Relaxed structures from a DFT study of interstitial Li at the intrinsic stacking fault on (111) in ZnSe (F-43m)

They can include metastable forms and reference structures, such as a clean host or a free molecule. Learned potentials proposed many of the starting structures, and made any amorphous part.

A guest at one site (LiSe96Zn96, charge +1), relaxed in r2SCAN:
193
Lattice="12.0207 -6.9402 0 0 13.8803 0 0 0 26.1967" pbc="T T T"
Se 10.022 -3.474 2.44
Se 0.004 -0.003 2.44
Se 4.01 -0.003 2.436
Se 8.02 -0.004 2.441
Se 2.008 3.467 2.44
Se 6.013 3.465 2.441
Se 10.021 3.469 2.441
Se 0.005 6.935 2.436
Se 4.009 6.936 2.441
Se 8.02 6.938 2.436
Se 2.009 10.409 2.441
Se 6.016 10.405 2.441
Zn 2.009 -1.157 3.248
Zn 6.013 -1.159 3.239
Zn 10.025 -1.161 3.248
Zn 0.005 2.31 3.242
Zn 4.009 2.308 3.248
Zn 8.018 2.31 3.247
Zn 2.005 5.779 3.248
Zn 6.017 5.781 3.239
Zn 10.021 5.783 3.248
Zn 0.005 9.248 3.239
Zn 8.02 9.248 3.248
Zn 4.011 9.25 3.248
Se 8.023 -4.633 5.713
Se 2.008 -1.155 5.713
Se 6.006 -1.155 5.7
Se 10.027 -1.162 5.713
Se 0.005 2.31 5.71
Se 4.007 2.307 5.713
Se 8.018 2.31 5.71
Se 2.003 5.778 5.713
Se 6.024 5.785 5.7
Se 10.021 5.785 5.713
Se 0.005 9.24 5.7
Se 4.011 9.25 5.71
Zn 10.028 -5.783 6.52
Zn 8.01 -2.312 6.483
Zn 2.002 1.157 6.519
Zn 6.016 1.155 6.516
Zn 10.02 1.154 6.516
Zn 0.005 4.616 6.52
Zn 4.02 4.628 6.483
Zn 8.019 4.622 6.516
Zn 2.01 8.094 6.516
Zn 6.014 8.095 6.516
Zn 0.005 11.554 6.483
Zn 4.011 11.562 6.516
Se 10.044 -5.774 9.007
Se 3.998 -2.309 8.978
Se 7.956 -2.281 8.951
Se 10.022 1.138 8.978
Se 1.986 1.166 9.007
Se 6.001 1.161 8.978
Se 0.005 4.598 9.007
Se 8.032 4.631 8.978
Se 4.074 4.659 8.951
Se 2.008 8.078 8.978
Se 6.029 8.102 8.978
Se 0.004 11.492 8.951
Zn 9.907 -3.407 9.747
Zn 2.123 3.533 9.747
Zn 0.005 13.745 9.747
Zn 4.01 -0.002 9.814
Zn 8.006 0.023 9.807
Zn 10.005 3.443 9.807
Zn 6.044 3.465 9.807
Zn 0.005 6.935 9.814
Zn 8.02 6.938 9.814
Zn 4.024 6.963 9.807
Zn 2.024 10.383 9.807
Zn 5.986 10.405 9.807
Li 0.005 2.31 11.029
Se 10.024 -3.475 12.254
Se 0.004 0 12.254
Se 4.024 -0.011 12.269
Se 8.024 0.001 12.264
Se 2.005 3.465 12.254
Se 6.016 3.46 12.264
Se 10.015 3.469 12.264
Se 4.006 6.941 12.264
Se 8.005 6.929 12.269
Se 0.004 6.952 12.269
Se 2.014 10.41 12.264
Se 6.014 10.4 12.264
Zn 7.975 -2.292 13.112
Zn 2.05 1.129 13.134
Zn 6.021 1.152 13.111
Zn 10.02 1.16 13.111
Zn 4.054 4.648 13.112
Zn 8.013 4.619 13.111
Zn 0.004 4.672 13.134
Zn 2.01 8.1 13.111
Zn 6.008 8.092 13.111
Zn 9.98 8.069 13.134
Zn 0.004 11.514 13.112
Zn 4.016 11.559 13.111
Se 4.013 -2.317 15.557
Se 8.02 -2.318 15.552
Se 2.009 1.152 15.564
Se 6.016 1.153 15.557
Se 10.022 1.155 15.557
Se 0.004 4.625 15.564
Se 4.009 4.622 15.551
Se 8.017 4.623 15.557
Se 2.008 8.095 15.557
Se 6.013 8.093 15.557
Se 10.02 8.093 15.564
Se 0.004 11.566 15.552
Zn 10.019 -3.472 16.387
Zn 4.019 -0.008 16.389
Zn 8.02 -0.002 16.384
Zn 2.01 3.468 16.387
Zn 6.015 3.465 16.384
Zn 10.019 3.467 16.384
Zn 0.004 6.946 16.389
Zn 4.01 6.939 16.384
Zn 8.01 6.932 16.389
Zn 2.01 10.407 16.384
Zn 6.014 10.405 16.384
Zn 0.004 13.874 16.387
Se 6.015 -3.473 18.827
Se 10.021 -3.473 18.828
Se 4.011 -0.004 18.83
Se 8.018 -0.004 18.827
Se 2.009 3.467 18.828
Se 6.014 3.467 18.827
Se 10.022 3.467 18.827
Se 0.004 6.937 18.83
Se 4.011 6.936 18.827
Se 8.018 6.937 18.83
Se 2.007 10.407 18.827
Se 0.004 13.876 18.828
Zn 0.004 2.31 19.648
Zn 8.018 2.31 19.647
Zn 4.011 9.25 19.647
Zn 6.015 -1.16 19.651
Zn 10.021 -1.159 19.651
Zn 4.013 2.31 19.65
Zn 2.008 5.781 19.651
Zn 6.014 5.78 19.651
Zn 10.021 5.779 19.651
Zn 0.004 9.251 19.651
Zn 8.017 9.25 19.651
Zn 2.009 12.719 19.65
Se 8.018 -4.63 22.098
Se 2.008 -1.16 22.098
Se 6.015 -1.16 22.098
Se 10.021 -1.16 22.098
Se 0.004 2.31 22.095
Se 4.011 2.31 22.098
Se 8.018 2.31 22.096
Se 2.008 5.78 22.098
Se 6.015 5.78 22.098
Se 10.022 5.78 22.098
Se 0.004 9.25 22.098
Se 4.011 9.25 22.096
Zn 10.022 -5.787 22.913
Zn 8.018 -2.317 22.915
Zn 2.008 1.153 22.913
Zn 6.016 1.153 22.914
Zn 10.021 1.154 22.914
Zn 0.004 4.623 22.913
Zn 4.011 4.623 22.915
Zn 8.018 4.623 22.914
Zn 2.008 8.094 22.914
Zn 6.014 8.094 22.914
Zn 0.004 11.563 22.915
Zn 4.012 11.563 22.914
Se 10.023 -5.786 25.366
Se 4.012 -2.318 25.367
Se 8.018 -2.317 25.368
Se 2.007 1.154 25.366
Se 6.016 1.153 25.367
Se 10.022 1.154 25.367
Se 0.004 4.622 25.366
Se 4.011 4.623 25.368
Se 8.017 4.623 25.367
Se 2.008 8.094 25.367
Se 6.014 8.093 25.367
Se 0.004 11.563 25.368
Zn 10.022 -3.474 26.178
Zn 0.004 -0.003 26.178
Zn 4.011 -0.003 26.174
Zn 8.02 -0.003 26.18
Zn 2.008 3.467 26.178
Zn 6.014 3.466 26.179
Zn 10.021 3.468 26.18
Zn 0.004 6.936 26.175
Zn 4.01 6.937 26.179
Zn 8.019 6.937 26.175
Zn 2.009 10.408 26.179
Zn 6.015 10.406 26.18

A guest at one site (LiSe96Zn96, charge +1), relaxed in r2SCAN:
193
Lattice="12.0207 -6.9402 0 0 13.8803 0 0 0 26.1967" pbc="T T T"
Li 2.003 1.157 1.621
Se 9.998 -3.459 2.437
Se 4.02 -0.008 2.447
Se 8.015 0.007 2.436
Se 12.013 -0.001 2.436
Se 2.003 3.487 2.447
Se 6.028 3.481 2.437
Se 10.022 3.465 2.436
Se 4.013 6.939 2.436
Se 8.011 6.948 2.436
Se 12.006 6.932 2.447
Se 2.003 10.389 2.436
Se 6.005 10.405 2.436
Zn 11.958 -4.591 3.316
Zn 6.075 -1.194 3.295
Zn 10.012 -1.149 3.276
Zn 4.068 2.349 3.317
Zn 8.021 2.314 3.276
Zn 12.016 2.307 3.276
Zn 9.952 5.746 3.295
Zn 6.014 5.791 3.276
Zn 2.003 5.859 3.295
Zn 4.01 9.247 3.276
Zn 8.005 9.254 3.276
Zn 2.003 12.653 3.316
Se 8.009 -4.624 5.719
Se 12.017 -4.625 5.737
Se 6.006 -1.155 5.725
Se 10.013 -1.155 5.719
Se 4.009 2.316 5.738
Se 8.016 2.316 5.719
Se 2.003 5.78 5.725
Se 6.013 5.786 5.719
Se 10.019 5.785 5.725
Se -0.001 9.249 5.719
Se 4.006 9.25 5.719
Se 2.003 12.72 5.737
Zn 8.014 -2.314 6.55
Zn 10.016 1.157 6.549
Zn 8.012 4.626 6.55
Zn 2.003 8.099 6.55
Zn 6.01 8.097 6.549
Zn 12.012 -2.303 6.553
Zn 2.003 1.157 6.553
Zn 6.022 1.159 6.553
Zn 4.014 4.637 6.553
Zn 12.016 4.615 6.553
Zn 10.004 8.099 6.553
Zn 4.01 11.555 6.553
Se 10.015 -5.784 8.993
Se 4.007 -2.314 8.993
Se 8.012 -2.313 8.992
Se 12.019 -2.312 8.993
Se 2.003 1.157 8.993
Se 6.011 1.157 8.993
Se 10.016 1.157 8.991
Se 4.007 4.628 8.993
Se 8.014 4.627 8.992
Se 12.019 4.626 8.993
Se 2.003 8.096 8.992
Se 6.01 8.097 8.991
Zn 6.011 -3.471 9.82
Zn 10.015 -3.469 9.819
Zn 4.007 -0.001 9.819
Zn 8.015 0 9.82
Zn 12.019 0.002 9.82
Zn 2.003 3.472 9.819
Zn 6.011 3.471 9.819
Zn 10.015 3.469 9.82
Zn 4.007 6.942 9.82
Zn 8.011 6.94 9.82
Zn 12.019 6.94 9.819
Zn 2.003 10.409 9.819
Se 6.01 -3.47 12.271
Se 10.016 -3.47 12.27
Se -0.001 0 12.27
Se 4.006 0 12.27
Se 8.013 0 12.271
Se 2.003 3.47 12.27
Se 6.01 3.47 12.271
Se 10.016 3.47 12.271
Se -0.001 6.94 12.271
Se 4.006 6.94 12.271
Se 8.013 6.94 12.271
Se 2.003 10.41 12.271
Zn 10.017 -5.783 13.094
Zn 4.006 -2.313 13.094
Zn 8.013 -2.313 13.095
Zn 2.003 1.157 13.094
Zn 6.009 1.157 13.094
Zn 10.016 1.157 13.095
Zn -0.001 4.627 13.094
Zn 4.006 4.627 13.094
Zn 8.013 4.627 13.095
Zn 2.003 8.097 13.095
Zn 6.01 8.097 13.095
Zn -0.001 11.567 13.094
Se 10.017 -5.784 15.551
Se 4.006 -2.313 15.551
Se 8.013 -2.313 15.551
Se 2.003 1.157 15.551
Se 6.009 1.157 15.551
Se 10.017 1.157 15.551
Se 0 4.627 15.551
Se 4.006 4.627 15.551
Se 8.013 4.627 15.551
Se 2.003 8.097 15.551
Se 6.01 8.097 15.551
Se -0.001 11.567 15.551
Zn 6.01 -3.47 16.363
Zn 10.017 -3.47 16.363
Zn -0.001 0 16.364
Zn 4.006 0 16.364
Zn 8.013 0 16.363
Zn 2.003 3.47 16.364
Zn 6.009 3.47 16.363
Zn 10.017 3.47 16.363
Zn -0.001 6.94 16.363
Zn 4.006 6.94 16.363
Zn 8.013 6.94 16.363
Zn 2.003 10.411 16.363
Se 6.009 -3.47 18.819
Se 10.016 -3.469 18.82
Se -0.001 0 18.821
Se 4.006 0 18.821
Se 8.013 0.001 18.819
Se 2.003 3.47 18.821
Se 6.011 3.471 18.819
Se 10.017 3.47 18.819
Se -0.001 6.94 18.819
Se 4.007 6.94 18.819
Se 8.013 6.941 18.819
Se 2.003 10.409 18.82
Zn 8.012 -4.627 19.625
Zn 12.018 -4.626 19.622
Zn 6.011 -1.157 19.625
Zn 10.016 -1.155 19.626
Zn 4.008 2.315 19.622
Zn 8.014 2.314 19.625
Zn 12.019 2.313 19.625
Zn 2.003 5.785 19.625
Zn 6.01 5.785 19.626
Zn 10.015 5.783 19.625
Zn 4.007 9.253 19.626
Zn 2.003 12.722 19.622
Se 8.011 -4.625 22.086
Se 12.012 -4.622 22.089
Se 6.012 -1.158 22.087
Se 10.014 -1.155 22.086
Se 4.014 2.318 22.089
Se 8.016 2.315 22.086
Se 2.003 5.787 22.087
Se 6.012 5.785 22.086
Se 10.014 5.782 22.087
Se -0.001 9.251 22.086
Se 4.007 9.251 22.086
Se 2.003 12.715 22.09
Zn 2.003 1.157 22.817
Zn 4.015 -2.319 22.888
Zn 8.016 -2.314 22.897
Zn 12.019 -2.303 22.888
Zn 6.019 1.153 22.888
Zn 10.017 1.157 22.897
Zn 4.007 4.637 22.888
Zn 8.011 4.626 22.897
Zn 12.012 4.621 22.888
Zn 2.003 8.1 22.897
Zn 6.01 8.097 22.897
Zn 10.008 8.093 22.888
Se 2.003 1.157 25.347
Se 8.014 -2.313 25.359
Se 12.005 -2.301 25.353
Se 6.027 1.164 25.353
Se 10.017 1.157 25.359
Se 4.021 4.639 25.353
Se 8.013 4.627 25.359
Se 12.017 4.608 25.353
Se 2.003 8.098 25.359
Se 6.01 8.097 25.359
Se 9.999 8.104 25.353
Se 4.009 11.548 25.353
Zn 4.068 -0.036 26.13
Zn 2.003 3.542 26.13
Zn 11.959 6.905 26.13
Zn 6.021 -3.476 26.176
Zn 10.011 -3.467 26.178
Zn 8.024 -0.006 26.176
Zn 6.015 3.474 26.178
Zn 10.006 3.464 26.176
Zn 8.003 6.934 26.176
Zn -0.001 6.953 26.176
Zn 4.006 6.953 26.176
Zn 2.003 10.404 26.177

A guest at one site (LiSe96Zn96, charge +1), relaxed in r2SCAN:
193
Lattice="12.0207 -6.9402 0 0 13.8803 0 0 0 26.1967" pbc="T T T"
Zn 9.98 -3.472 -0.002
Zn 0 0 0
Zn 8.014 0 0
Zn 12.003 0.033 -0.002
Zn 10.054 3.468 -0.002
Zn 4.007 6.94 0
Zn 8.031 6.974 -0.002
Zn 1.983 10.379 -0.002
Zn 6.031 10.379 -0.002
Li 4.006 2.313 0.81
Se 6.009 -3.467 2.444
Se 10.021 -3.471 2.444
Se 4.007 0.026 2.423
Se 8.019 -0.003 2.444
Se 2.026 3.457 2.423
Se 5.988 3.457 2.423
Se 10.013 3.469 2.444
Se 0.002 6.938 2.444
Se 4.007 6.946 2.444
Se 8.011 6.937 2.444
Se 12.015 6.937 2.444
Se 2.004 10.414 2.444
Zn 8.014 -4.627 3.275
Zn 12.015 -4.638 3.267
Zn 6.023 -1.156 3.267
Zn 10.024 -1.161 3.275
Zn 8.02 2.301 3.267
Zn 2.011 5.795 3.267
Zn 6.003 5.795 3.267
Zn 10.011 5.78 3.275
Zn 0 9.254 3.274
Zn 4.006 9.261 3.275
Zn 1.99 12.725 3.266
Zn 4.007 2.313 3.444
Se 8.014 -4.627 5.717
Se 2.007 -1.157 5.71
Se 6.006 -1.157 5.71
Se 10.016 -1.156 5.717
Se 0.001 2.317 5.71
Se 8.012 2.317 5.71
Se 2.001 5.78 5.71
Se 6.012 5.78 5.71
Se 10.018 5.784 5.717
Se 0 9.254 5.717
Se 4.007 9.252 5.717
Se 4.007 2.313 5.815
Zn 10.016 -5.783 6.54
Zn 8.013 -2.314 6.54
Zn 12.017 -2.312 6.544
Zn 10.018 1.157 6.54
Zn 8.017 4.629 6.544
Zn 2.002 8.097 6.54
Zn 6.011 8.097 6.54
Zn 0 11.566 6.54
Zn 4.007 11.563 6.544
Zn 1.972 1.138 6.566
Zn 6.042 1.138 6.566
Zn 4.007 4.663 6.566
Se 10.018 -5.783 8.985
Se 4.007 -2.314 8.987
Se 8.013 -2.313 8.985
Se 1.998 1.154 9.003
Se 6.015 1.154 9.003
Se 10.016 1.157 8.985
Se -0.001 4.627 8.987
Se 4.007 4.632 9.003
Se 8.014 4.627 8.987
Se 2.003 8.096 8.985
Se 6.01 8.096 8.985
Se 0 11.567 8.985
Zn 6.011 -3.471 9.813
Zn 10.016 -3.471 9.812
Zn 4.007 -0.005 9.818
Zn 8.021 -0.004 9.821
Zn 1.999 3.472 9.818
Zn 6.014 3.472 9.818
Zn 10.019 3.469 9.812
Zn 0 6.942 9.812
Zn 4.007 6.948 9.821
Zn 8.014 6.942 9.812
Zn 12.014 6.936 9.821
Zn 2.002 10.409 9.812
Se 6.01 -3.47 12.267
Se 10.017 -3.471 12.267
Se 4.007 -0.001 12.271
Se 8.016 -0.001 12.273
Se 2.002 3.47 12.271
Se 6.011 3.47 12.271
Se 10.017 3.47 12.267
Se 0 6.94 12.267
Se 4.007 6.942 12.273
Se 8.013 6.94 12.267
Se 12.018 6.939 12.273
Se 2.003 10.41 12.267
Zn 10.015 -5.783 13.093
Zn 8.014 -2.316 13.093
Zn 12.019 -2.313 13.092
Zn 2.003 1.156 13.091
Zn 6.011 1.156 13.091
Zn 10.019 1.157 13.093
Zn 4.007 4.627 13.091
Zn 8.015 4.627 13.092
Zn 2.002 8.098 13.093
Zn 6.012 8.098 13.093
Zn -0.001 11.565 13.093
Zn 4.007 11.565 13.092
Se 2.004 1.157 15.549
Se 6.009 1.157 15.549
Se 4.007 4.626 15.549
Se 10.016 -5.784 15.551
Se 4.007 -2.315 15.55
Se 8.014 -2.315 15.551
Se 12.019 -2.313 15.55
Se 10.018 1.156 15.551
Se 8.014 4.627 15.55
Se 2.003 8.098 15.551
Se 6.011 8.098 15.551
Se -0.001 11.566 15.551
Zn 6.011 -3.469 16.364
Zn 10.017 -3.471 16.364
Zn 0 0 16.358
Zn 4.007 -0.001 16.36
Zn 8.013 0 16.358
Zn 2.002 3.47 16.36
Zn 6.011 3.47 16.36
Zn 10.017 3.469 16.364
Zn 0.001 6.94 16.364
Zn 4.007 6.94 16.358
Zn 8.012 6.94 16.364
Zn 2.003 10.411 16.364
Se 6.011 -3.469 18.822
Se 10.018 -3.471 18.822
Se 0.002 0.001 18.816
Se 4.007 -0.001 18.819
Se 8.012 0.001 18.816
Se 2.002 3.47 18.819
Se 6.011 3.47 18.819
Se 10.016 3.469 18.822
Se 0.001 6.94 18.822
Se 4.007 6.938 18.816
Se 8.012 6.94 18.822
Se 2.003 10.412 18.822
Zn 8.014 -4.627 19.628
Zn 2.002 -1.154 19.627
Zn 6.011 -1.154 19.627
Zn 10.014 -1.155 19.619
Zn 0.001 2.311 19.627
Zn 4.006 2.313 19.616
Zn 8.012 2.311 19.627
Zn 2.006 5.783 19.627
Zn 6.007 5.783 19.627
Zn 10.02 5.785 19.619
Zn 0 9.253 19.628
Zn 4.007 9.25 19.619
Se 8.014 -4.627 22.091
Se 2.003 -1.152 22.093
Se 6.01 -1.152 22.093
Se 10.006 -1.15 22.08
Se 0.004 2.311 22.093
Se 4.007 2.314 22.084
Se 8.01 2.311 22.093
Se 2.008 5.781 22.093
Se 6.006 5.781 22.093
Se 10.028 5.79 22.08
Se 4.007 9.24 22.08
Se 0 9.254 22.091
Zn 10.016 -5.781 22.899
Zn 8.012 -2.316 22.899
Zn 12.01 -2.308 22.858
Zn 2.011 1.161 22.894
Zn 6.002 1.161 22.894
Zn 10.019 1.159 22.899
Zn 4.007 4.618 22.894
Zn 8.024 4.633 22.858
Zn 2 8.097 22.899
Zn 6.013 8.097 22.899
Zn 0.001 11.565 22.899
Zn 4.007 11.555 22.858
Se 11.94 -2.267 25.328
Se 8.093 4.673 25.328
Se 4.007 11.474 25.328
Se 10.034 -5.772 25.36
Se 7.995 -2.305 25.361
Se 2.029 1.172 25.383
Se 5.984 1.171 25.383
Se 10 1.168 25.36
Se 4.007 4.597 25.382
Se 2.001 8.077 25.361
Se 6.012 8.077 25.36
Se 0.018 11.576 25.361
Zn 4.007 -0.169 26.125
Zn 1.857 3.555 26.125
Zn 6.157 3.554 26.125

A guest at one site (LiSe96Zn96, charge +1), relaxed in r2SCAN:
193
Lattice="12.0207 -6.9402 0 0 13.8803 0 0 0 26.1967" pbc="T T T"
Se 10.014 -3.469 2.433
Se 4.007 -0.009 2.436
Se 8.016 -0.002 2.433
Se 12.018 0.002 2.433
Se 1.995 3.474 2.436
Se 6.018 3.474 2.436
Se 10.02 3.471 2.433
Se 4.007 6.943 2.433
Se 8.016 6.942 2.433
Se 12.018 6.938 2.433
Se 2.003 10.407 2.433
Se 6.01 10.407 2.433
Zn 8.014 -4.627 3.244
Zn 12.011 -4.631 3.235
Zn 6.018 -1.163 3.235
Zn 10.019 -1.158 3.243
Zn 4.007 2.313 3.163
Zn 8.023 2.309 3.235
Zn 2.002 5.793 3.235
Zn 6.011 5.793 3.235
Zn 10.015 5.782 3.243
Zn 0 9.253 3.244
Zn 4.007 9.256 3.243
Zn 1.995 12.718 3.235
Se 8.014 -4.627 5.705
Se 12.003 -4.62 5.7
Se 6.013 -1.176 5.7
Se 10.017 -1.157 5.705
Se 4.006 2.313 5.693
Se 8.031 2.32 5.7
Se 1.988 5.795 5.7
Se 6.025 5.795 5.7
Se 10.017 5.783 5.705
Se 0 9.253 5.705
Se 4.007 9.254 5.705
Se 2 12.705 5.7
Zn 8.024 -2.32 6.522
Zn 12.015 -2.31 6.524
Zn 1.941 1.121 6.477
Zn 6.072 1.121 6.476
Zn 10.028 1.15 6.523
Zn 8.019 4.63 6.524
Zn 12.009 4.62 6.522
Zn 4.006 4.698 6.477
Zn 2.003 8.11 6.522
Zn 6.01 8.11 6.522
Zn 10.006 8.09 6.522
Zn 4.006 11.561 6.524
Li 4.007 2.314 8.165
Se 10.014 -5.776 8.979
Se 8.009 -2.319 8.979
Se 12.002 -2.303 8.98
Se 1.989 1.148 8.99
Se 6.025 1.148 8.989
Se 10.019 1.164 8.979
Se 4.007 4.644 8.99
Se 8.032 4.637 8.979
Se 1.995 8.095 8.979
Se 6.018 8.095 8.979
Se 4.007 11.545 8.979
Se 0.005 11.561 8.979
Zn 10.009 -3.471 9.825
Zn 8.079 -0.038 9.843
Zn 12.016 0.007 9.825
Zn 10.025 3.47 9.825
Zn 8.017 6.946 9.825
Zn 11.955 6.902 9.843
Zn 4.006 7.017 9.843
Zn 1.999 10.404 9.825
Zn 6.014 10.403 9.825
Zn 4.007 -0.071 9.864
Zn 1.942 3.507 9.864
Zn 6.072 3.505 9.865
Se 10.016 -3.47 12.273
Se 4.006 -0.005 12.29
Se 8.015 -0.001 12.277
Se 12.019 0.001 12.273
Se 1.999 3.472 12.29
Se 6.014 3.472 12.29
Se 10.018 3.471 12.272
Se 4.006 6.942 12.277
Se 8.014 6.941 12.272
Se 12.019 6.939 12.277
Se 2.003 10.409 12.273
Se 6.01 10.409 12.272
Zn 10.013 -5.78 13.11
Zn 8.012 -2.319 13.11
Zn 12.009 -2.307 13.116
Zn 1.999 1.154 13.113
Zn 6.014 1.154 13.113
Zn 10.021 1.16 13.11
Zn 4.006 4.631 13.113
Zn 8.025 4.634 13.115
Zn 1.998 8.099 13.11
Zn 6.015 8.099 13.11
Zn 0 11.562 13.11
Zn 4.006 11.553 13.115
Se 10.017 -5.783 15.557
Se 8.013 -2.314 15.557
Se 12.019 -2.312 15.561
Se 2.002 1.156 15.558
Se 6.01 1.156 15.558
Se 10.017 1.157 15.557
Se 4.007 4.627 15.558
Se 8.015 4.628 15.56
Se 2.003 8.096 15.557
Se 6.01 8.096 15.557
Se 0 11.567 15.557
Se 4.006 11.565 15.56
Zn 6.011 -3.471 16.382
Zn 10.015 -3.471 16.382
Zn 4.006 -0.002 16.381
Zn 8.015 -0.001 16.381
Zn 2.002 3.471 16.381
Zn 6.011 3.471 16.381
Zn 10.018 3.47 16.382
Zn -0.001 6.942 16.382
Zn 4.006 6.942 16.381
Zn 8.014 6.942 16.382
Zn 12.019 6.939 16.381
Zn 2.002 10.409 16.382
Se 6.01 -3.47 18.828
Se 10.016 -3.47 18.828
Se -0.001 0 18.827
Se 4.006 0 18.827
Se 8.013 0 18.827
Se 2.003 3.47 18.827
Se 6.01 3.47 18.827
Se 10.017 3.47 18.828
Se -0.001 6.94 18.828
Se 4.006 6.94 18.827
Se 8.013 6.94 18.828
Se 2.003 10.41 18.828
Zn 8.013 -4.627 19.644
Zn 2.003 -1.157 19.643
Zn 6.01 -1.157 19.643
Zn 10.017 -1.157 19.643
Zn -0.001 2.313 19.643
Zn 4.006 2.313 19.643
Zn 8.013 2.313 19.643
Zn 2.003 5.783 19.643
Zn 6.01 5.783 19.643
Zn 10.017 5.783 19.643
Zn -0.001 9.253 19.644
Zn 4.006 9.254 19.643
Se 8.013 -4.627 22.095
Se 2.003 -1.157 22.095
Se 6.01 -1.156 22.095
Se 10.017 -1.157 22.095
Se 0 2.313 22.095
Se 4.006 2.313 22.095
Se 8.013 2.313 22.095
Se 2.003 5.783 22.095
Se 6.01 5.783 22.095
Se 10.017 5.783 22.095
Se 0 9.253 22.095
Se 4.006 9.253 22.095
Zn 10.017 -5.784 22.905
Zn 4.007 -2.314 22.905
Zn 8.013 -2.313 22.905
Zn 2.003 1.157 22.906
Zn 6.01 1.157 22.906
Zn 10.017 1.157 22.905
Zn 0 4.627 22.905
Zn 4.007 4.627 22.906
Zn 8.013 4.627 22.905
Zn 2.003 8.097 22.905
Zn 6.01 8.097 22.905
Zn 0 11.567 22.905
Se 10.017 -5.783 25.362
Se 8.013 -2.314 25.362
Se 12.019 -2.313 25.362
Se 2.003 1.156 25.364
Se 6.01 1.156 25.364
Se 10.017 1.157 25.362
Se 4.007 4.627 25.364
Se 8.014 4.627 25.362
Se 2.003 8.096 25.362
Se 6.01 8.096 25.362
Se 0 11.567 25.362
Se 4.006 11.566 25.362
Zn 6.011 -3.471 26.169
Zn 10.016 -3.47 26.169
Zn 4.007 -0.002 26.165
Zn 8.015 -0.001 26.168
Zn 2.001 3.471 26.165
Zn 6.012 3.471 26.165
Zn 10.018 3.47 26.169
Zn -0.001 6.941 26.169
Zn 4.007 6.942 26.168
Zn 8.014 6.941 26.169
Zn 12.019 6.939 26.168
Zn 2.002 10.409 26.169
